Relaxed structures from a DFT study of Mn on Ga's site at the Ga core of the 30° Shockley partial in GaAs (F-43m)

They can include metastable forms and reference structures, such as a clean host or a free molecule. Learned potentials proposed many of the starting structures, and made any amorphous part.

The defect in the dipole's cell (As288Ga287Mn, net moment 4 μB), relaxed in r2SCAN:
576
Lattice="21.4436 -19.6645 0.9696 20.3312 19.6645 -0.8532 0 0 16.0337" pbc="T T T"
As 12.494 9.402 -0.36
Ga 28.728 10.235 -0.274
As 17.193 6.133 -0.183
Ga 26.455 6.953 -0.195
As 19.488 9.4 -0.164
As 26.428 9.4 -0.201
Ga 14.826 10.215 -0.235
Ga 21.803 10.217 -0.154
As 14.849 12.678 -0.211
As 21.914 2.856 -0.062
Ga 17.249 3.68 -0.115
Ga 24.213 3.679 -0.086
As 24.153 6.13 -0.141
Ga 19.51 6.946 -0.147
As 21.809 12.67 -0.123
Ga 17.183 13.49 -0.139
Ga 24.12 13.493 -0.147
As 17.244 15.944 -0.055
As 24.154 15.945 -0.075
Ga 19.578 16.781 -0.027
As 12.899 -0.432 0.1
As 19.735 -0.411 0.072
Ga 15.159 0.399 0.053
Ga 22.035 0.405 0.062
Ga 12.952 -2.886 0.277
Ga 26.87 -2.865 0.25
As 29.285 -6.957 0.404
As 31.615 -3.632 0.391
Ga 10.726 -6.247 0.475
Ga 31.61 -6.111 0.498
As 10.717 -3.842 0.479
As 8.398 -6.997 0.606
Ga 6.124 -2.871 0.731
Ga 33.971 -2.918 0.776
As 6.209 -0.407 0.899
Ga 3.954 0.424 0.963
As 34.238 -0.493 1.051
As 41.217 -0.421 1.09
Ga 38.928 0.406 1.179
As 4.226 2.876 1.204
Ga 6.589 3.67 1.274
As 6.64 6.133 1.372
Ga 32.248 0.648 1.542
Ga 34.579 3.793 1.51
As 34.54 6.225 1.519
Ga 8.985 6.916 1.554
Ga 11.327 10.241 1.619
As 11.415 2.795 1.683
As 32.253 3.035 1.668
As 13.686 6.123 1.721
Ga 29.918 6.992 1.692
As 29.9 9.431 1.707
Ga 13.727 3.662 1.795
Ga 27.664 3.703 1.847
As 27.624 6.15 1.804
Ga 16.011 6.943 1.805
As 15.999 9.401 1.782
As 22.96 9.394 1.846
Ga 18.323 10.216 1.837
Ga 25.268 10.211 1.811
As 25.263 12.658 1.84
As 9.513 -0.607 1.938
As 18.43 2.858 1.912
As 25.382 2.859 1.924
Ga 20.739 3.675 1.927
As 20.678 6.127 1.866
Ga 22.987 6.944 1.86
As 18.337 12.672 1.868
Ga 20.658 13.494 1.89
Ga 25.537 0.409 2.038
As 20.709 15.948 1.969
Ga 23.029 16.781 1.954
As 16.271 -0.413 2.103
As 23.237 -0.416 2.065
As 30.155 -0.404 2.061
Ga 11.697 0.367 2.08
Ga 18.567 0.409 2.067
As 18.731 -16.785 2.213
Ga 21.043 -15.956 2.173
As 21.05 -3.679 2.193
Ga 16.397 -2.863 2.213
Ga 23.361 -2.868 2.2
As 21.113 -13.498 2.25
Ga 23.434 -12.684 2.262
Ga 16.52 -12.647 2.305
As 16.51 -10.202 2.329
As 23.455 -10.225 2.291
Ga 18.821 -9.393 2.288
Ga 25.78 -9.417 2.337
As 25.774 -6.955 2.312
As 18.795 -6.943 2.272
Ga 14.153 -6.141 2.346
Ga 21.107 -6.132 2.259
As 14.103 -3.691 2.291
As 28.068 -3.676 2.297
Ga 30.404 -2.865 2.349
Ga 28.101 -6.143 2.384
As 30.448 -10.269 2.486
Ga 11.879 -9.423 2.463
As 11.86 -6.986 2.489
As 32.789 -6.945 2.54
Ga 9.546 -2.958 2.46
Ga 7.235 -6.189 2.624
Ga 35.127 -6.135 2.749
As 7.25 -3.753 2.687
As 35.169 -3.671 2.82
Ga 37.542 -2.851 2.916
Ga 7.524 0.397 2.888
As 2.836 -0.42 2.967
Ga 0.552 0.417 3.023
As 37.688 -0.406 3.106
Mn 35.354 0.465 3.129
As 7.781 2.835 3.286
As 35.642 2.926 3.486
Ga 10.157 3.579 3.604
As 10.162 6.068 3.595
Ga 33.395 6.999 3.556
Ga 31.058 3.777 3.702
As 31.079 6.208 3.687
Ga 12.489 6.924 3.699
As 12.493 9.4 3.651
Ga 28.738 10.231 3.725
As 14.926 2.847 3.842
As 17.188 6.125 3.825
Ga 26.458 6.958 3.813
As 19.487 9.396 3.843
As 26.433 9.405 3.804
Ga 14.823 10.221 3.771
As 14.842 12.686 3.792
As 21.917 2.856 3.94
As 28.807 2.895 3.869
Ga 17.246 3.67 3.895
Ga 24.213 3.68 3.92
As 24.157 6.131 3.863
Ga 19.507 6.941 3.861
Ga 21.804 10.215 3.853
As 21.813 12.669 3.883
Ga 17.174 13.496 3.87
Ga 24.127 13.492 3.859
As 24.172 15.947 3.933
As 17.223 15.952 3.949
Ga 22.059 0.406 4.05
Ga 28.949 0.458 4.028
Ga 19.555 16.783 3.982
As 19.768 -0.415 4.062
As 26.682 -0.422 4.077
Ga 15.064 0.4 4.089
As 22.186 -16.784 4.168
Ga 24.517 -15.958 4.181
Ga 17.592 -15.914 4.231
As 17.577 -3.686 4.212
As 24.542 -3.686 4.228
Ga 19.877 -2.866 4.186
As 12.752 -0.436 4.18
As 17.658 -13.466 4.296
As 24.586 -13.501 4.269
Ga 19.968 -12.661 4.262
Ga 26.919 -12.696 4.334
As 19.977 -10.209 4.29
Ga 15.353 -9.404 4.346
Ga 22.293 -9.402 4.291
As 15.328 -6.957 4.333
As 22.274 -6.947 4.273
Ga 17.632 -6.136 4.277
Ga 24.594 -6.142 4.3
Ga 12.938 -2.882 4.297
Ga 26.861 -2.876 4.267
As 13.049 -10.234 4.433
As 26.948 -10.232 4.356
As 29.289 -6.95 4.418
As 31.634 -3.621 4.429
Ga 29.281 -9.426 4.463
Ga 10.683 -6.148 4.496
Ga 31.619 -6.107 4.512
As 10.646 -3.689 4.512
As 8.39 -6.992 4.609
Ga 6.16 -2.901 4.732
Ga 33.989 -2.858 4.844
As 6.344 -0.437 4.88
Ga 4.047 0.416 4.961
As 41.132 -0.417 5.11
Ga 38.833 0.412 5.127
As 34.217 -0.412 5.201
As 4.241 2.875 5.207
Ga 6.593 3.68 5.274
As 6.643 6.141 5.376
Ga 34.556 3.812 5.484
As 34.531 6.236 5.56
Ga 8.986 6.921 5.559
Ga 11.327 10.242 5.629
Ga 32.189 0.651 5.725
As 11.382 2.78 5.705
As 32.234 3.042 5.71
As 13.676 6.107 5.733
Ga 29.91 6.997 5.709
As 29.897 9.433 5.712
Ga 13.719 3.641 5.81
As 27.616 6.152 5.814
Ga 16.005 6.933 5.812
As 15.995 9.394 5.785
Ga 18.321 10.21 5.842
Ga 25.268 10.205 5.82
As 18.441 2.857 5.916
As 25.367 2.858 5.934
Ga 20.747 3.675 5.933
Ga 27.645 3.707 5.877
As 20.681 6.126 5.872
Ga 22.99 6.941 5.867
As 22.96 9.391 5.853
As 18.338 12.667 5.868
As 25.259 12.651 5.851
Ga 20.658 13.49 5.892
Ga 18.602 0.408 6.045
As 20.707 15.945 5.964
Ga 23.024 16.782 5.951
As 16.318 -0.422 6.06
As 23.205 -0.421 6.076
As 30.088 -0.412 6.083
Ga 25.492 0.408 6.057
As 18.717 -16.787 6.205
Ga 21.033 -15.956 6.18
As 21.044 -3.684 6.205
Ga 16.415 -2.873 6.209
Ga 23.353 -2.872 6.211
Ga 11.622 0.371 6.239
As 21.105 -13.498 6.258
Ga 23.426 -12.681 6.272
Ga 16.515 -12.647 6.318
As 16.508 -10.203 6.346
As 23.451 -10.223 6.3
Ga 18.819 -9.396 6.301
Ga 25.777 -9.417 6.349
As 25.769 -6.956 6.323
As 18.793 -6.946 6.285
Ga 14.167 -6.159 6.343
Ga 21.104 -6.136 6.27
As 14.126 -3.71 6.278
As 28.057 -3.68 6.314
Ga 11.883 -9.444 6.445
As 11.874 -7.011 6.442
Ga 28.096 -6.145 6.397
Ga 30.391 -2.868 6.376
As 30.449 -10.265 6.495
As 32.789 -6.944 6.555
Ga 7.232 -6.21 6.637
Ga 9.529 -3.011 6.618
As 7.228 -3.773 6.72
Ga 35.129 -6.149 6.763
As 35.168 -3.685 6.851
Ga 37.52 -2.873 6.93
As 2.834 -0.416 6.928
Ga 0.552 0.422 6.984
Ga 7.339 0.425 6.969
As 37.66 -0.407 7.141
As 9.515 -0.618 7.243
Ga 35.364 0.458 7.271
As 7.756 2.848 7.297
As 35.598 2.912 7.477
Ga 10.15 3.592 7.628
As 10.154 6.075 7.605
Ga 33.375 7.021 7.585
Ga 31.048 3.79 7.744
As 31.063 6.222 7.703
Ga 12.488 6.924 7.708
As 12.494 9.399 7.658
Ga 28.729 10.223 7.732
As 14.951 2.849 7.848
As 17.197 6.131 7.831
Ga 26.454 6.951 7.829
As 26.428 9.396 7.815
Ga 14.827 10.211 7.777
As 14.852 12.674 7.797
As 28.796 2.896 7.879
Ga 17.261 3.679 7.899
Ga 24.211 3.677 7.938
As 24.152 6.127 7.874
Ga 19.514 6.944 7.868
As 19.488 9.397 7.851
Ga 21.804 10.212 7.861
As 21.805 12.665 7.89
Ga 17.184 13.49 7.873
Ga 24.116 13.482 7.868
As 17.241 15.948 7.948
As 24.137 15.934 7.939
Ga 28.898 0.454 8.045
As 21.914 2.854 7.953
Ga 19.573 16.78 7.984
As 12.97 -0.459 8.13
As 19.745 -0.414 8.081
As 26.639 -0.422 8.079
Ga 15.217 0.409 8.063
Ga 22.041 0.403 8.07
As 22.188 -16.783 8.168
Ga 17.588 -15.956 8.231
Ga 24.52 -15.956 8.183
As 17.571 -3.684 8.225
As 24.531 -3.691 8.238
Ga 19.872 -2.865 8.197
As 17.64 -13.497 8.306
As 24.586 -13.5 8.272
Ga 19.954 -12.679 8.271
Ga 26.922 -12.699 8.343
As 19.969 -10.224 8.3
Ga 22.286 -9.411 8.302
As 15.322 -6.955 8.348
As 22.269 -6.955 8.283
Ga 17.627 -6.135 8.289
Ga 24.587 -6.147 8.311
Ga 12.991 -2.919 8.296
Ga 26.845 -2.872 8.281
As 26.949 -10.234 8.365
Ga 15.346 -9.401 8.361
As 29.291 -6.946 8.428
As 31.644 -3.604 8.444
As 13.034 -10.207 8.453
Ga 29.282 -9.422 8.473
Ga 10.736 -6.302 8.486
Ga 31.621 -6.091 8.523
As 10.759 -3.895 8.489
As 8.398 -7.009 8.614
Ga 6.104 -2.901 8.742
Ga 34.007 -2.804 8.854
As 6.14 -0.429 8.9
Ga 3.9 0.439 8.982
As 41.182 -0.419 9.096
Ga 38.894 0.418 9.135
As 4.221 2.883 9.22
As 34.145 -0.354 9.254
Ga 6.588 3.676 9.296
As 6.638 6.138 9.392
Ga 34.494 3.764 9.522
As 34.53 6.202 9.559
Ga 8.983 6.922 9.573
Ga 11.328 10.242 9.636
As 11.429 2.806 9.694
As 32.192 3.009 9.714
As 13.691 6.125 9.737
Ga 29.898 7.022 9.717
As 29.892 9.452 9.724
As 9.585 -0.624 9.788
Ga 13.746 3.667 9.812
As 27.617 6.148 9.828
Ga 16.018 6.941 9.82
As 16.003 9.397 9.793
Ga 25.271 10.212 9.829
As 18.439 2.859 9.929
Ga 20.746 3.676 9.946
Ga 27.663 3.697 9.906
As 20.682 6.127 9.883
Ga 22.991 6.944 9.879
As 22.962 9.395 9.863
Ga 18.325 10.215 9.851
As 18.339 12.671 9.879
As 25.266 12.659 9.855
Ga 20.659 13.49 9.904
As 30.034 -0.41 10.03
As 25.375 2.86 9.95
As 20.705 15.945 9.98
Ga 23.023 16.777 9.97
As 16.306 -0.415 10.114
As 23.205 -0.421 10.091
Ga 11.776 0.389 10.065
Ga 18.596 0.411 10.083
Ga 25.491 0.409 10.075
As 18.725 -16.786 10.213
Ga 21.041 -15.957 10.185
As 21.041 -3.685 10.214
Ga 16.418 -2.867 10.229
Ga 23.349 -2.873 10.222
As 21.105 -13.501 10.266
Ga 16.506 -12.661 10.326
Ga 23.427 -12.686 10.28
As 23.449 -10.228 10.309
Ga 18.815 -9.401 10.308
As 18.791 -6.95 10.293
As 25.764 -6.961 10.331
Ga 21.101 -6.138 10.279
As 14.128 -3.705 10.312
As 28.045 -3.687 10.319
As 16.506 -10.213 10.352
Ga 25.774 -9.419 10.357
Ga 14.165 -6.154 10.363
Ga 28.088 -6.146 10.405
Ga 9.564 -3.011 10.424
Ga 30.362 -2.834 10.362
Ga 32.166 0.663 10.393
As 30.449 -10.265 10.503
Ga 11.882 -9.431 10.487
As 11.872 -7 10.506
As 32.793 -6.944 10.558
Ga 7.24 -6.196 10.636
As 7.254 -3.754 10.692
Ga 35.135 -6.156 10.759
As 35.192 -3.696 10.832
Ga 7.496 0.4 10.794
Ga 37.547 -2.888 10.934
As 2.81 -0.423 10.979
Ga 0.533 0.422 11.026
As 37.784 -0.433 11.135
Ga 35.51 0.378 11.204
As 7.803 2.82 11.287
As 35.621 2.863 11.468
Ga 10.179 3.585 11.626
As 10.164 6.07 11.607
Ga 33.384 7.007 11.583
Ga 31.084 3.86 11.729
As 31.055 6.272 11.711
Ga 12.493 6.924 11.715
As 12.496 9.399 11.665
Ga 28.734 10.243 11.747
As 17.193 6.13 11.843
Ga 26.458 6.962 11.836
As 26.432 9.409 11.825
Ga 14.829 10.209 11.784
As 14.852 12.67 11.801
As 14.936 2.855 11.86
As 28.845 2.869 11.886
Ga 17.255 3.675 11.912
Ga 24.215 3.68 11.947
As 24.157 6.132 11.885
Ga 19.512 6.944 11.878
As 19.49 9.399 11.86
Ga 21.807 10.217 11.87
As 21.816 12.672 11.899
Ga 17.182 13.486 11.887
Ga 24.131 13.495 11.876
As 24.177 15.95 11.943
As 21.918 2.857 11.965
As 17.237 15.942 11.969
Ga 19.568 16.775 12.001
As 19.767 -0.413 12.095
As 26.635 -0.421 12.105
Ga 15.094 0.409 12.083
Ga 22.057 0.407 12.087
Ga 28.916 0.392 12.054
As 22.184 -16.782 12.18
Ga 17.585 -15.956 12.238
Ga 24.517 -15.957 12.201
As 17.578 -3.685 12.237
As 24.528 -3.693 12.248
Ga 19.878 -2.865 12.209
As 12.794 -0.435 12.152
As 17.644 -13.499 12.312
As 24.585 -13.5 12.286
Ga 19.956 -12.68 12.28
As 19.968 -10.224 12.309
Ga 22.285 -9.411 12.31
As 22.266 -6.955 12.292
Ga 17.633 -6.135 12.298
Ga 24.585 -6.148 12.319
Ga 12.948 -2.885 12.3
Ga 26.841 -2.87 12.286
Ga 26.92 -12.694 12.355
As 26.951 -10.23 12.373
Ga 15.354 -9.401 12.368
As 15.33 -6.955 12.358
As 29.297 -6.942 12.431
As 31.658 -3.59 12.425
As 13.052 -10.226 12.461
Ga 29.285 -9.419 12.481
Ga 10.686 -6.144 12.494
Ga 31.626 -6.079 12.523
As 10.655 -3.686 12.495
As 8.39 -6.98 12.629
Ga 6.168 -2.896 12.746
Ga 34.046 -2.856 12.839
As 6.376 -0.433 12.844
Ga 4.066 0.412 12.946
Ga 32.267 0.653 12.889
As 41.168 -0.425 13.129
As 34.397 -0.435 13.218
Ga 38.891 0.417 13.184
As 4.247 2.869 13.219
Ga 6.604 3.66 13.291
As 6.648 6.127 13.387
Ga 34.528 3.767 13.498
As 34.544 6.204 13.558
Ga 8.989 6.916 13.577
Ga 11.327 10.241 13.641
As 11.401 2.8 13.711
As 32.245 2.98 13.666
As 13.684 6.118 13.749
Ga 29.901 7.025 13.734
As 29.892 9.457 13.74
Ga 13.727 3.655 13.828
As 27.62 6.149 13.832
Ga 16.01 6.941 13.83
As 15.998 9.4 13.805
Ga 25.268 10.213 13.839
As 18.437 2.86 13.938
Ga 27.673 3.696 13.866
As 20.681 6.129 13.892
Ga 22.99 6.945 13.886
As 22.96 9.395 13.872
Ga 18.324 10.213 13.86
As 18.342 12.669 13.89
As 25.262 12.659 13.87
Ga 20.663 13.493 13.911
As 30.266 -0.351 14.016
As 25.383 2.861 13.957
Ga 20.744 3.677 13.954
As 20.718 15.947 13.986
Ga 23.038 16.784 13.97
As 16.297 -0.414 14.086
As 23.212 -0.417 14.116
Ga 11.599 0.375 14.147
Ga 18.586 0.411 14.071
Ga 25.504 0.41 14.097
As 18.725 -16.785 14.223
Ga 21.042 -15.955 14.198
As 21.044 -3.682 14.228
Ga 16.404 -2.864 14.226
Ga 23.353 -2.869 14.233
As 21.107 -13.498 14.276
Ga 16.516 -12.656 14.333
Ga 23.428 -12.68 14.29
As 23.453 -10.222 14.317
Ga 18.818 -9.397 14.319
As 25.775 -6.952 14.337
As 18.791 -6.946 14.306
Ga 21.102 -6.135 14.29
As 14.112 -3.694 14.302
As 28.072 -3.667 14.314
Ga 30.393 -2.797 14.342
As 16.509 -10.208 14.363
Ga 25.779 -9.413 14.365
Ga 14.159 -6.143 14.36
Ga 28.102 -6.133 14.406
As 30.45 -10.27 14.509
Ga 11.878 -9.418 14.462
As 11.862 -6.982 14.462
As 32.789 -6.947 14.562
Ga 9.533 -2.961 14.583
Ga 7.234 -6.191 14.661
As 7.238 -3.757 14.736
Ga 35.137 -6.178 14.77
As 35.192 -3.726 14.841
As 2.873 -0.415 14.937
Ga 7.404 0.406 14.949
Ga 37.539 -2.885 14.955
Ga 0.586 0.421 15.008
As 9.576 -0.597 15.054
As 37.762 -0.427 15.185
Ga 35.497 0.448 15.218
As 7.766 2.837 15.313
As 35.625 2.901 15.482
Ga 10.154 3.581 15.641
As 10.158 6.069 15.62
Ga 33.385 7.024 15.573
Ga 31.091 3.771 15.681
As 31.08 6.21 15.702
Ga 12.487 6.926 15.724
As 14.941 2.848 15.868
As 28.834 2.894 15.882
Ga 29.03 0.451 15.988
As 26.734 -0.411 16.092
As 22.193 -16.782 16.186
Ga 24.527 -15.962 16.201
As 17.561 -3.677 16.244
Ga 19.865 -2.862 16.216
Ga 17.606 -15.956 16.257
As 17.65 -13.497 16.322
As 24.59 -13.505 16.287
Ga 19.961 -12.676 16.29
As 19.975 -10.22 16.317
Ga 22.291 -9.406 16.318
As 22.277 -6.949 16.299
Ga 17.621 -6.128 16.305
Ga 24.597 -6.139 16.325
As 24.549 -3.682 16.253
Ga 26.926 -12.707 16.356
As 26.949 -10.241 16.378
Ga 15.345 -9.392 16.373
As 15.314 -6.944 16.365
As 13.034 -10.2 16.46
Ga 29.28 -9.431 16.487
